Relaxed structures from a DFT study of the etch step (*Si)SiCl3 → *SiCl + SiCl2(g) (SiCl2 leaving; once the site has reacted with 2 HCl) on Si(111), with one H on each top Si atom

They can include metastable forms and reference structures, such as a clean host or a free molecule. Learned potentials proposed many of the starting structures, and made any amorphous part.

A slab (ClH19Si53), relaxed in r2SCAN+rVV10 with the first 27 atoms held:
73
Lattice="11.531 0 0 -5.7655 9.9861 0 0 0 25" pbc="T T F"
H 1.922 1.11 6
H 5.765 1.11 6
H 9.609 1.11 6
H 0 4.438 6
H 3.844 4.438 6
H 7.687 4.438 6
H -1.922 7.767 6
H 1.922 7.767 6
H 5.766 7.767 6
Si 1.922 1.11 7.496
Si 5.765 1.11 7.496
Si 9.609 1.11 7.496
Si 0 4.438 7.496
Si 3.844 4.438 7.496
Si 7.687 4.438 7.496
Si -1.922 7.767 7.496
Si 1.922 7.767 7.496
Si 5.766 7.767 7.496
Si 0 0 8.28
Si 3.844 0 8.28
Si 7.687 0 8.28
Si -1.922 3.329 8.28
Si 1.922 3.329 8.28
Si 5.766 3.329 8.28
Si -3.844 6.657 8.28
Si 0 6.657 8.28
Si 3.844 6.657 8.28
Si 1.924 3.33 10.647
Si 5.766 3.332 10.646
Si 9.609 3.311 10.629
Si -3.811 6.668 10.6
Si -0.031 6.665 10.601
Si 3.844 6.651 10.623
Si 1.922 9.974 10.627
Si 5.766 9.975 10.627
Si 3.845 0.069 10.677
Si 0.004 2.204 11.417
Si 7.685 2.203 11.417
Si -1.922 5.526 11.411
Si 1.883 5.566 11.355
Si 5.806 5.569 11.354
Si -3.83 8.877 11.394
Si -0.011 8.873 11.394
Si 3.845 8.863 11.412
Si 3.846 2.306 11.591
Si 1.806 5.531 13.674
Si 5.878 5.536 13.674
Si -3.858 8.77 13.73
Si 0.02 8.763 13.729
Si 0 2.16 13.767
Si 7.687 2.158 13.766
Si -1.926 5.479 13.762
Si 3.845 8.821 13.762
Si 3.848 1.987 14.042
H 3 4.764 14.042
H 4.672 4.787 14.039
Si 9.61 1.052 14.528
Si -0.021 4.377 14.526
Si 7.701 4.375 14.527
Si -1.92 7.698 14.513
Si 1.935 7.691 14.517
Si 5.759 7.696 14.517
Si 1.841 0.941 14.569
Si 5.85 0.934 14.567
Cl 3.857 3.263 15.756
H 9.61 1.062 16.023
H 0.005 4.416 16.02
H 7.679 4.414 16.021
H -1.92 7.727 16.008
H 1.905 7.692 16.011
H 5.788 7.695 16.011
H 1.75 0.864 16.057
H 5.943 0.857 16.055

A slab (ClH19Si53), relaxed in r2SCAN+rVV10 with the first 27 atoms held:
73
Lattice="11.531 0 0 -5.7655 9.9861 0 0 0 25" pbc="T T F"
H 1.922 1.11 6
H 5.766 1.11 6
H 9.609 1.11 6
H 0 4.438 6
H 3.844 4.438 6
H 7.687 4.438 6
H -1.922 7.767 6
H 1.922 7.767 6
H 5.766 7.767 6
Si 1.922 1.11 7.496
Si 5.766 1.11 7.496
Si 9.609 1.11 7.496
Si 0 4.438 7.496
Si 3.844 4.438 7.496
Si 7.687 4.438 7.496
Si -1.922 7.767 7.496
Si 1.922 7.767 7.496
Si 5.766 7.767 7.496
Si 0 0 8.28
Si 3.844 0 8.28
Si 7.687 0 8.28
Si -1.922 3.329 8.28
Si 1.922 3.329 8.28
Si 5.766 3.329 8.28
Si -3.844 6.658 8.28
Si 0 6.658 8.28
Si 3.844 6.658 8.28
Si 1.92 3.335 10.646
Si 5.763 3.328 10.648
Si 9.614 3.311 10.629
Si -3.811 6.659 10.602
Si -0.03 6.676 10.599
Si 3.847 6.652 10.623
Si 1.923 9.978 10.628
Si 5.766 9.973 10.626
Si 3.838 0.07 10.676
Si 1.884 5.576 11.35
Si 0.007 2.203 11.417
Si 7.688 2.206 11.419
Si -1.911 5.527 11.412
Si 5.805 5.56 11.363
Si -3.834 8.866 11.394
Si -0.013 8.885 11.397
Si 3.846 8.864 11.413
Si 3.836 2.308 11.589
Si 5.906 5.505 13.685
Si 1.84 5.566 13.668
Si -3.872 8.732 13.728
Si 0.008 8.803 13.736
Si 0.017 2.154 13.769
Si 7.703 2.17 13.769
Si -1.865 5.479 13.764
Si 3.845 8.823 13.765
Si 3.824 1.989 14.039
H 3.1 4.897 14.008
H 4.772 4.661 14.081
Si 9.622 1.055 14.531
Si 0.043 4.372 14.531
Si 7.761 4.387 14.526
Si -1.913 7.699 14.515
Si 1.917 7.724 14.517
Si 5.741 7.666 14.525
Si 1.839 0.901 14.564
Si 5.846 0.978 14.576
Cl 3.717 3.266 15.749
H 9.619 1.065 16.026
H 0.053 4.415 16.024
H 7.725 4.421 16.02
H -1.917 7.728 16.01
H 1.895 7.708 16.011
H 5.779 7.68 16.019
H 1.749 0.83 16.052
H 5.931 0.897 16.064

A slab (ClH19Si53), relaxed in r2SCAN+rVV10 with the first 27 atoms held:
73
Lattice="11.531 0 0 -5.7655 9.9861 0 0 0 25" pbc="T T F"
H 1.922 1.11 6
H 5.766 1.11 6
H 9.609 1.11 6
H 0 4.438 6
H 3.844 4.438 6
H 7.687 4.438 6
H -1.922 7.767 6
H 1.922 7.767 6
H 5.766 7.767 6
Si 1.922 1.11 7.496
Si 5.766 1.11 7.496
Si 9.609 1.11 7.496
Si 0 4.438 7.496
Si 3.844 4.438 7.496
Si 7.687 4.438 7.496
Si -1.922 7.767 7.496
Si 1.922 7.767 7.496
Si 5.766 7.767 7.496
Si 0 0 8.28
Si 3.844 0 8.28
Si 7.687 0 8.28
Si -1.922 3.329 8.28
Si 1.922 3.329 8.28
Si 5.766 3.329 8.28
Si -3.844 6.658 8.28
Si 0 6.658 8.28
Si 3.844 6.658 8.28
Si 1.923 3.331 10.646
Si 5.765 3.332 10.646
Si 9.609 3.311 10.628
Si -3.812 6.668 10.6
Si -0.031 6.667 10.6
Si 3.844 6.651 10.623
Si 1.922 9.975 10.626
Si 5.766 9.976 10.626
Si 3.845 0.069 10.677
Si 0.004 2.204 11.417
Si 7.685 2.204 11.417
Si -1.921 5.527 11.41
Si 1.884 5.567 11.355
Si 5.806 5.568 11.354
Si -3.831 8.876 11.394
Si -0.011 8.875 11.395
Si 3.845 8.863 11.412
Si 3.845 2.306 11.591
Si 1.808 5.534 13.674
Si 5.88 5.534 13.674
Si -3.86 8.767 13.729
Si 0.019 8.766 13.73
Si 0.001 2.161 13.766
Si 7.688 2.16 13.766
Si -1.922 5.481 13.761
Si 3.845 8.822 13.762
Si 3.845 1.985 14.043
H 3.003 4.77 14.042
H 4.682 4.772 14.042
Si 9.61 1.053 14.528
Si -0.019 4.379 14.526
Si 7.706 4.377 14.526
Si -1.92 7.699 14.513
Si 1.934 7.694 14.518
Si 5.756 7.694 14.518
Si 1.838 0.939 14.57
Si 5.852 0.938 14.569
Cl 3.846 3.262 15.757
H 9.611 1.063 16.023
H 0.004 4.418 16.019
H 7.685 4.416 16.02
H -1.92 7.727 16.008
H 1.905 7.694 16.012
H 5.786 7.694 16.012
H 1.745 0.862 16.058
H 5.945 0.861 16.057

A slab (ClH19Si53), relaxed in r2SCAN+rVV10 with the first 27 atoms held:
73
Lattice="11.531 0 0 -5.7655 9.9861 0 0 0 25" pbc="T T F"
H 1.922 1.11 6
H 5.765 1.11 6
H 9.609 1.11 6
H 0 4.438 6
H 3.844 4.438 6
H 7.687 4.438 6
H -1.922 7.767 6
H 1.922 7.767 6
H 5.766 7.767 6
Si 1.922 1.11 7.496
Si 5.765 1.11 7.496
Si 9.609 1.11 7.496
Si 0 4.438 7.496
Si 3.844 4.438 7.496
Si 7.687 4.438 7.496
Si -1.922 7.767 7.496
Si 1.922 7.767 7.496
Si 5.766 7.767 7.496
Si 0 0 8.28
Si 3.844 0 8.28
Si 7.687 0 8.28
Si -1.922 3.329 8.28
Si 1.922 3.329 8.28
Si 5.766 3.329 8.28
Si -3.844 6.657 8.28
Si 0 6.657 8.28
Si 3.844 6.657 8.28
Si 1.928 3.324 10.648
Si 5.771 3.339 10.645
Si 9.605 3.311 10.629
Si -3.811 6.679 10.599
Si -0.03 6.655 10.603
Si 3.841 6.651 10.623
Si 1.922 9.973 10.626
Si 5.766 9.979 10.627
Si 3.853 0.068 10.676
Si 5.808 5.579 11.349
Si 0.001 2.207 11.418
Si 7.683 2.201 11.417
Si -1.932 5.527 11.411
Si 1.886 5.557 11.363
Si -3.826 8.888 11.397
Si -0.007 8.862 11.392
Si 3.845 8.863 11.413
Si 3.858 2.306 11.588
Si 1.776 5.497 13.684
Si 5.84 5.573 13.668
Si 0.036 8.721 13.724
Si -3.841 8.814 13.735
Si 7.669 2.15 13.767
Si -0.016 2.171 13.767
Si -1.992 5.48 13.761
Si 3.846 8.822 13.763
Si 3.876 1.988 14.037
H 4.559 4.939 13.998
H 2.894 4.633 14.085
Si 9.598 1.054 14.528
Si -0.086 4.388 14.522
Si 7.632 4.367 14.531
Si -1.927 7.698 14.513
Si 1.956 7.657 14.522
Si 5.781 7.734 14.513
Si 5.855 0.889 14.56
Si 1.847 0.991 14.575
Cl 4.015 3.276 15.736
H 5.949 0.819 16.048
H 9.603 1.064 16.024
H -0.044 4.421 16.016
H 7.63 4.411 16.023
H -1.921 7.727 16.008
H 1.917 7.675 16.015
H 5.8 7.717 16.007
H 1.761 0.911 16.064
